Relaxed surfaces of TeSbK5 (P63/mmc)

Miller indices refer to the conventional cell with roughly a = 5.8 Å, c = 19.7 Å. A slab's termination, or an adsorbate's site, needn't be the most stable one. Unless it was free, the lattice is the bulk crystal's, which may come from another functional.

A (0001) slab (10 K, 2 Sb and 2 Te atoms), relaxed in r2SCAN+rVV10 with the first 7 atoms held:
14
Lattice="5.7824 0 0 -2.8912 5.0077 0 0 0 33.3919" pbc="T T F"
K 0 0 12.347
Sb 2.891 1.669 14.008
K 0 3.338 14.008
K 0 0 15.669
K 2.891 1.669 17.723
Te 0 0 18.979
K 0 3.338 20.236
K 0 3.338 7.853
Te 0 0 8.919
K 2.891 1.669 10.25
K 0 0 22.389
K 2.891 1.669 23.966
Sb 0 3.338 24.086
K 0 0 25.907

A (10-10) slab (30 K, 6 Sb and 6 Te atoms), relaxed in r2SCAN+rVV10:
42
Lattice="5.7824 0 0 0 19.8852 0 0 0 32.2522" pbc="T T F"
K 2.891 14.914 7.54
K 0 11.289 9.506
Sb 0 14.914 9.459
K 0 18.538 9.506
K 2.891 3.223 10.698
K 2.891 6.719 10.698
Te 2.891 10.013 11.106
Te 2.891 19.815 11.106
K 2.891 13.305 11.171
K 2.891 16.523 11.171
Sb 0 4.971 12.24
K 0 1.241 12.689
K 0 8.701 12.689
K 0 14.914 12.917
K 2.891 4.971 14.092
K 2.891 11.202 14.485
K 2.891 18.626 14.485
Sb 2.891 14.914 14.684
K 0 3.315 15.916
K 0 6.627 15.916
Te 0 0 16.126
Te 0 9.943 16.126
K 0 13.258 16.337
K 0 16.57 16.337
Sb 2.891 4.971 17.568
K 2.891 1.259 17.768
K 2.891 8.684 17.768
K 2.891 14.914 18.16
K 0 4.971 19.335
K 0 11.184 19.563
K 0 18.644 19.563
Sb 0 14.914 20.012
Te 2.891 0.07 21.146
K 2.891 3.362 21.081
K 2.891 6.581 21.081
Te 2.891 9.872 21.146
K 2.891 13.166 21.554
K 2.891 16.662 21.554
K 0 1.347 22.746
K 0 8.596 22.746
Sb 0 4.971 22.793
K 2.891 4.971 24.712

A (41-50) slab (100 K, 20 Sb and 20 Te atoms), relaxed in r2SCAN+rVV10 with the first 84 atoms held:
140
Lattice="19.8852 0 0 0 26.4981 0 0 0 29.7659" pbc="T T F"
Te 0 1.893 12.151
K 3.31 1.893 12.151
K 6.633 1.893 12.151
Te 9.943 1.893 12.151
K 13.253 1.893 12.151
K 16.575 1.893 12.151
K 4.971 10.725 12.151
K 11.199 10.725 12.151
Sb 14.914 10.725 12.151
K 18.628 10.725 12.151
K 1.257 19.558 12.151
Sb 4.971 19.558 12.151
K 8.686 19.558 12.151
K 14.914 19.558 12.151
Te 0 7.571 13.244
K 3.31 7.571 13.244
K 6.633 7.571 13.244
Te 9.943 7.571 13.244
K 13.253 7.571 13.244
K 16.575 7.571 13.244
K 4.971 16.404 13.244
K 11.199 16.404 13.244
Sb 14.914 16.404 13.244
K 18.628 16.404 13.244
K 1.257 25.236 13.244
Sb 4.971 25.236 13.244
K 8.686 25.236 13.244
K 14.914 25.236 13.244
K 1.257 4.416 14.337
Sb 4.971 4.416 14.337
K 8.686 4.416 14.337
K 14.914 4.416 14.337
Te 0 13.249 14.337
K 3.31 13.249 14.337
K 6.633 13.249 14.337
Te 9.943 13.249 14.337
K 13.253 13.249 14.337
K 16.575 13.249 14.337
K 4.971 22.082 14.337
K 11.199 22.082 14.337
Sb 14.914 22.082 14.337
K 18.628 22.082 14.337
K 4.971 1.262 15.429
K 11.199 1.262 15.429
Sb 14.914 1.262 15.429
K 18.628 1.262 15.429
K 1.257 10.095 15.429
Sb 4.971 10.095 15.429
K 8.686 10.095 15.429
K 14.914 10.095 15.429
Te 0 18.927 15.429
K 3.31 18.927 15.429
K 6.633 18.927 15.429
Te 9.943 18.927 15.429
K 13.253 18.927 15.429
K 16.575 18.927 15.429
K 4.971 6.94 16.522
K 11.199 6.94 16.522
Sb 14.914 6.94 16.522
K 18.628 6.94 16.522
K 1.257 15.773 16.522
Sb 4.971 15.773 16.522
K 8.686 15.773 16.522
K 14.914 15.773 16.522
Te 0 24.605 16.522
K 3.31 24.605 16.522
K 6.633 24.605 16.522
Te 9.943 24.605 16.522
K 13.253 24.605 16.522
K 16.575 24.605 16.522
Te 0 3.785 17.615
K 3.31 3.785 17.615
K 6.633 3.785 17.615
Te 9.943 3.785 17.615
K 13.253 3.785 17.615
K 16.575 3.785 17.615
K 4.971 12.618 17.615
K 11.199 12.618 17.615
Sb 14.914 12.618 17.615
K 18.628 12.618 17.615
K 1.257 21.451 17.615
Sb 4.971 21.451 17.615
K 8.686 21.451 17.615
K 14.914 21.451 17.615
K 14.914 23.411 7.421
K 14.914 2.606 8.557
K 11.199 20.265 8.862
Sb 14.914 20.278 8.854
K 18.629 20.265 8.862
K 14.914 8.276 9.671
K 3.287 17.164 9.849
K 6.655 17.164 9.849
K 13.172 17.305 9.783
K 16.656 17.305 9.783
Sb 14.914 25.915 9.884
K 11.245 25.878 10
K 18.583 25.878 10
Te 0.007 17.126 10.083
Te 9.936 17.126 10.083
K 14.914 13.755 10.827
Sb 14.914 5.077 10.989
Sb 4.971 13.936 11.045
K 1.438 14.101 11.032
K 8.505 14.101 11.032
K 3.267 22.714 11.018
K 6.675 22.714 11.018
K 13.287 22.745 10.977
K 16.541 22.745 10.977
K 11.242 5.032 11.096
K 18.585 5.032 11.096
Te 9.974 22.753 11.076
Te 19.854 22.753 11.076
K 1.3 0.646 18.669
K 8.643 0.646 18.669
Te 0.031 9.424 18.69
Te 9.912 9.424 18.69
K 13.21 9.462 18.748
K 16.618 9.462 18.748
K 11.38 18.076 18.734
K 18.447 18.076 18.734
Sb 14.914 18.24 18.721
Sb 4.971 0.601 18.777
K 3.344 9.431 18.789
K 6.598 9.431 18.789
K 4.971 18.421 18.939
Te 9.949 15.05 19.683
Te 19.879 15.05 19.683
K 1.303 6.299 19.766
K 8.64 6.299 19.766
Sb 4.971 6.261 19.882
K 13.23 15.012 19.917
K 16.598 15.012 19.917
K 3.229 14.871 19.983
K 6.713 14.871 19.983
K 4.971 23.9 20.095
K 1.256 11.912 20.903
Sb 4.971 11.899 20.912
K 8.686 11.912 20.903
K 4.971 3.072 21.209
K 4.971 8.766 22.345

A (41-50) slab (100 K, 20 Sb and 20 Te atoms), relaxed in r2SCAN+rVV10 with the first 56 atoms held:
140
Lattice="19.8852 0 0 0 26.4981 0 0 0 25.3949" pbc="T T F"
Te 0 7.571 11.058
K 3.31 7.571 11.058
K 6.633 7.571 11.058
Te 9.943 7.571 11.058
K 13.253 7.571 11.058
K 16.575 7.571 11.058
K 4.971 16.404 11.058
K 11.199 16.404 11.058
Sb 14.914 16.404 11.058
K 18.628 16.404 11.058
K 1.257 25.236 11.058
Sb 4.971 25.236 11.058
K 8.686 25.236 11.058
K 14.914 25.236 11.058
K 1.257 4.416 12.151
Sb 4.971 4.416 12.151
K 8.686 4.416 12.151
K 14.914 4.416 12.151
Te 0 13.249 12.151
K 3.31 13.249 12.151
K 6.633 13.249 12.151
Te 9.943 13.249 12.151
K 13.253 13.249 12.151
K 16.575 13.249 12.151
K 4.971 22.082 12.151
K 11.199 22.082 12.151
Sb 14.914 22.082 12.151
K 18.628 22.082 12.151
K 4.971 1.262 13.244
K 11.199 1.262 13.244
Sb 14.914 1.262 13.244
K 18.628 1.262 13.244
K 1.257 10.095 13.244
Sb 4.971 10.095 13.244
K 8.686 10.095 13.244
K 14.914 10.095 13.244
Te 0 18.927 13.244
K 3.31 18.927 13.244
K 6.633 18.927 13.244
Te 9.943 18.927 13.244
K 13.253 18.927 13.244
K 16.575 18.927 13.244
K 4.971 6.94 14.337
K 11.199 6.94 14.337
Sb 14.914 6.94 14.337
K 18.628 6.94 14.337
K 1.257 15.773 14.337
Sb 4.971 15.773 14.337
K 8.686 15.773 14.337
K 14.914 15.773 14.337
Te 0 24.605 14.337
K 3.31 24.605 14.337
K 6.633 24.605 14.337
Te 9.943 24.605 14.337
K 13.253 24.605 14.337
K 16.575 24.605 14.337
K 14.914 8.274 7.436
K 3.283 17.132 7.602
K 6.659 17.132 7.602
K 12.923 17.309 7.586
K 16.905 17.309 7.586
K 1.678 8.034 7.71
K 8.265 8.034 7.71
K 11.251 25.873 7.719
K 18.576 25.873 7.719
K 4.971 25.977 7.727
Sb 14.914 25.705 7.756
Sb 4.971 7.902 7.877
Te 0.069 16.806 7.989
Te 9.873 16.806 7.989
K 4.971 4.753 8.509
K 14.914 13.739 8.609
K 13.155 22.818 8.631
K 16.673 22.818 8.631
K 1.486 13.904 8.845
K 8.456 13.904 8.845
Sb 4.971 14.111 8.811
K 3.2 22.381 8.773
K 6.743 22.381 8.773
K 11.376 4.993 8.943
K 18.452 4.993 8.943
Sb 14.914 5.218 8.917
Te 0.012 22.867 9.016
Te 9.931 22.867 9.016
K 4.971 10.851 9.421
K 13.341 1.951 9.482
K 16.487 1.951 9.482
K 1.038 19.547 9.83
K 8.905 19.547 9.83
Sb 4.971 19.569 9.816
Sb 14.914 10.697 9.945
Te 10.031 1.912 9.96
Te 19.797 1.912 9.96
K 14.914 19.601 9.994
K 11.343 10.698 10.165
K 18.484 10.698 10.165
K 3.139 1.875 10.368
K 6.804 1.875 10.368
K 13.082 3.803 15.027
K 16.746 3.803 15.027
K 1.401 21.479 15.23
K 8.542 21.479 15.23
Te 0.088 3.767 15.435
Te 9.854 3.767 15.435
K 4.971 12.576 15.401
Sb 4.971 21.48 15.45
K 10.981 12.629 15.564
Sb 14.914 12.607 15.579
K 18.847 12.629 15.564
K 3.399 3.727 15.912
K 6.544 3.727 15.912
K 14.914 21.326 15.973
Te 9.954 9.309 16.379
Te 19.873 9.309 16.379
Sb 4.971 0.46 16.478
K 1.433 0.686 16.452
K 8.509 0.686 16.452
K 11.429 18.272 16.55
K 18.399 18.272 16.55
K 13.142 9.796 16.622
K 16.685 9.796 16.622
Sb 14.914 18.065 16.584
K 3.213 9.358 16.763
K 6.73 9.358 16.763
K 4.971 18.437 16.786
K 14.914 0.925 16.886
Te 10.012 15.371 17.406
Te 19.816 15.371 17.406
Sb 14.914 24.275 17.518
Sb 4.971 6.471 17.638
K 14.914 6.199 17.668
K 1.309 6.303 17.676
K 8.634 6.303 17.676
K 11.62 24.142 17.685
K 18.207 24.142 17.685
K 2.98 14.867 17.809
K 6.962 14.867 17.809
K 13.226 15.044 17.793
K 16.602 15.044 17.793
K 4.971 23.903 17.959

A (41-50) slab (100 K, 20 Sb and 20 Te atoms), relaxed in r2SCAN+rVV10 with the first 56 atoms held:
140
Lattice="19.8852 0 0 0 26.4981 0 0 0 25.3949" pbc="T T F"
Te 0 7.571 11.058
K 3.31 7.571 11.058
K 6.633 7.571 11.058
Te 9.943 7.571 11.058
K 13.253 7.571 11.058
K 16.575 7.571 11.058
K 4.971 16.404 11.058
K 11.199 16.404 11.058
Sb 14.914 16.404 11.058
K 18.628 16.404 11.058
K 1.257 25.236 11.058
Sb 4.971 25.236 11.058
K 8.686 25.236 11.058
K 14.914 25.236 11.058
K 1.257 4.416 12.151
Sb 4.971 4.416 12.151
K 8.686 4.416 12.151
K 14.914 4.416 12.151
Te 0 13.249 12.151
K 3.31 13.249 12.151
K 6.633 13.249 12.151
Te 9.943 13.249 12.151
K 13.253 13.249 12.151
K 16.575 13.249 12.151
K 4.971 22.082 12.151
K 11.199 22.082 12.151
Sb 14.914 22.082 12.151
K 18.628 22.082 12.151
K 4.971 1.262 13.244
K 11.199 1.262 13.244
Sb 14.914 1.262 13.244
K 18.628 1.262 13.244
K 1.257 10.095 13.244
Sb 4.971 10.095 13.244
K 8.686 10.095 13.244
K 14.914 10.095 13.244
Te 0 18.927 13.244
K 3.31 18.927 13.244
K 6.633 18.927 13.244
Te 9.943 18.927 13.244
K 13.253 18.927 13.244
K 16.575 18.927 13.244
K 4.971 6.94 14.337
K 11.199 6.94 14.337
Sb 14.914 6.94 14.337
K 18.628 6.94 14.337
K 1.257 15.773 14.337
Sb 4.971 15.773 14.337
K 8.686 15.773 14.337
K 14.914 15.773 14.337
Te 0 24.605 14.337
K 3.31 24.605 14.337
K 6.633 24.605 14.337
Te 9.943 24.605 14.337
K 13.253 24.605 14.337
K 16.575 24.605 14.337
K 14.914 8.284 7.435
K 12.905 17.37 7.517
K 16.923 17.37 7.517
K 3.279 17.148 7.582
K 6.663 17.148 7.582
K 1.675 8.031 7.716
K 8.268 8.031 7.716
K 11.238 25.875 7.73
K 18.59 25.875 7.73
K 4.971 25.977 7.694
Sb 14.914 25.708 7.765
Sb 4.971 7.909 7.886
Te 0.074 16.808 7.995
Te 9.869 16.808 7.995
K 4.971 4.748 8.497
K 14.914 13.769 8.609
K 13.155 22.796 8.598
K 16.673 22.796 8.598
Sb 4.971 14.118 8.801
K 3.2 22.396 8.762
K 6.743 22.396 8.762
K 11.372 4.991 8.949
K 18.456 4.991 8.949
Sb 14.914 5.217 8.911
K 1.476 13.909 8.852
K 8.466 13.909 8.852
Te 0.007 22.865 9.021
Te 9.936 22.865 9.021
K 4.971 10.854 9.44
K 13.34 1.952 9.493
K 16.488 1.952 9.493
K 1.038 19.55 9.832
Sb 4.971 19.569 9.809
K 8.905 19.55 9.832
Sb 14.914 10.703 9.942
Te 10.034 1.914 9.969
Te 19.794 1.914 9.969
K 14.914 19.587 9.987
K 11.347 10.7 10.164
K 18.481 10.7 10.164
K 3.144 1.87 10.338
K 6.799 1.87 10.338
K 13.086 3.808 15.057
K 16.742 3.808 15.057
K 1.404 21.476 15.23
K 8.538 21.476 15.23
Te 0.091 3.764 15.426
Te 9.851 3.764 15.426
K 4.971 12.589 15.408
Sb 4.971 21.473 15.453
K 10.981 12.626 15.562
Sb 14.914 12.607 15.586
K 18.847 12.626 15.562
K 3.397 3.726 15.902
K 6.545 3.726 15.902
K 14.914 21.322 15.955
K 1.429 0.687 16.446
K 8.513 0.687 16.446
Te 9.95 9.311 16.374
Te 19.878 9.311 16.374
Sb 4.971 0.461 16.484
K 11.419 18.267 16.543
K 18.409 18.267 16.543
K 13.143 9.78 16.633
K 16.685 9.78 16.633
Sb 14.914 18.058 16.594
K 3.212 9.38 16.797
K 6.731 9.38 16.797
K 4.971 18.407 16.786
K 14.914 0.93 16.898
Te 10.016 15.369 17.4
Te 19.812 15.369 17.4
Sb 14.914 24.267 17.509
Sb 4.971 6.468 17.63
K 14.914 6.199 17.701
K 1.295 6.301 17.665
K 8.647 6.301 17.665
K 11.617 24.145 17.679
K 18.211 24.145 17.679
K 13.222 15.029 17.813
K 16.606 15.029 17.813
K 2.962 14.807 17.878
K 6.98 14.807 17.878
K 4.971 23.892 17.96

A (0001) slab (20 K, 4 Sb and 4 Te atoms), relaxed in r2SCAN+rVV10 with the first 18 atoms held:
28
Lattice="5.7824 0 0 0 10.0153 0 0 0 35.4452" pbc="T T F"
Sb 2.891 1.669 12.751
K 0 3.338 12.751
Sb 0 6.677 12.751
K 2.891 8.346 12.751
K 0 0 14.413
K 2.891 5.008 14.413
K 2.891 1.669 16.466
K 0 6.677 16.466
Te 0 0 17.723
Te 2.891 5.008 17.723
K 0 3.338 18.979
K 2.891 8.346 18.979
K 0 0 21.033
K 2.891 5.008 21.033
K 2.891 1.669 22.694
Sb 0 3.338 22.694
K 0 6.677 22.694
Sb 2.891 8.346 22.694
K 2.891 0.273 6.12
Te 0 9.683 7.398
K 0 7.012 9.2
K 0 0.507 10.633
K 2.891 4.691 10.979
K 0 0.316 24.466
K 2.891 4.501 24.813
K 2.891 8.011 26.245
Te 2.891 5.34 28.047
K 0 4.734 29.325

A (0001) slab (20 K, 4 Sb and 4 Te atoms), relaxed in r2SCAN+rVV10 with the first 14 atoms held:
28
Lattice="5.7824 0 0 -2.8912 5.0077 0 0 0 53.2771" pbc="T T F"
K 2.891 1.669 17.723
Te 0 0 18.979
K 0 3.338 20.236
K 0 0 22.289
K 2.891 1.669 23.951
Sb 0 3.338 23.951
K 0 0 25.612
K 0 3.338 27.665
Te 0 0 28.922
K 2.891 1.669 30.179
K 0 0 32.232
Sb 2.891 1.669 33.893
K 0 3.338 33.893
K 0 0 35.554
K 0 3.338 7.673
Te 0 0 8.742
K 2.891 1.669 10.09
K 0 0 12.158
Sb 2.891 1.669 13.882
K 0 3.338 13.883
K 0 0 15.583
K 2.891 1.669 37.682
Te 0 0 38.962
K 0 3.338 40.243
K 0 0 42.373
K 2.891 1.669 43.944
Sb 0 3.338 44.073
K 0 0 45.89

A (10-10) slab (40 K, 8 Sb and 8 Te atoms), relaxed in r2SCAN+rVV10 with the first 20 atoms held:
56
Lattice="5.7824 0 0 0 19.8852 0 0 0 37.2599" pbc="T T F"
Te 0 0 16.126
K 0 3.31 16.126
K 0 6.633 16.126
Te 0 9.943 16.126
K 0 13.253 16.126
K 0 16.575 16.126
K 2.891 1.257 17.795
Sb 2.891 4.971 17.795
K 2.891 8.686 17.795
K 2.891 14.914 17.795
K 0 4.971 19.465
K 0 11.199 19.465
Sb 0 14.914 19.465
K 0 18.628 19.465
Te 2.891 0 21.134
K 2.891 3.31 21.134
K 2.891 6.633 21.134
Te 2.891 9.943 21.134
K 2.891 13.253 21.134
K 2.891 16.575 21.134
K 2.891 14.914 7.335
Sb 0 14.914 9.252
K 0 11.253 9.434
K 0 18.575 9.434
K 2.891 3.248 10.841
K 2.891 6.695 10.841
K 2.891 13.302 10.975
K 2.891 16.526 10.975
Te 2.891 10.001 11.069
Te 2.891 19.827 11.069
Sb 0 4.971 12.422
K 0 1.259 12.715
K 0 8.683 12.715
K 0 14.914 12.692
K 2.891 4.971 14.286
K 2.891 11.205 14.404
Sb 2.891 14.914 14.415
K 2.891 18.623 14.404
Sb 0 4.971 22.845
K 0 1.262 22.856
K 0 8.68 22.856
K 0 14.914 22.974
K 2.891 11.202 24.544
K 2.891 18.626 24.544
K 2.891 4.971 24.568
Sb 2.891 14.914 24.838
Te 0 0.058 26.191
Te 0 9.885 26.191
K 0 3.359 26.285
K 0 6.583 26.285
K 0 13.19 26.419
K 0 16.637 26.419
K 2.891 1.31 27.826
K 2.891 8.633 27.826
Sb 2.891 4.971 28.008
K 0 4.971 29.924
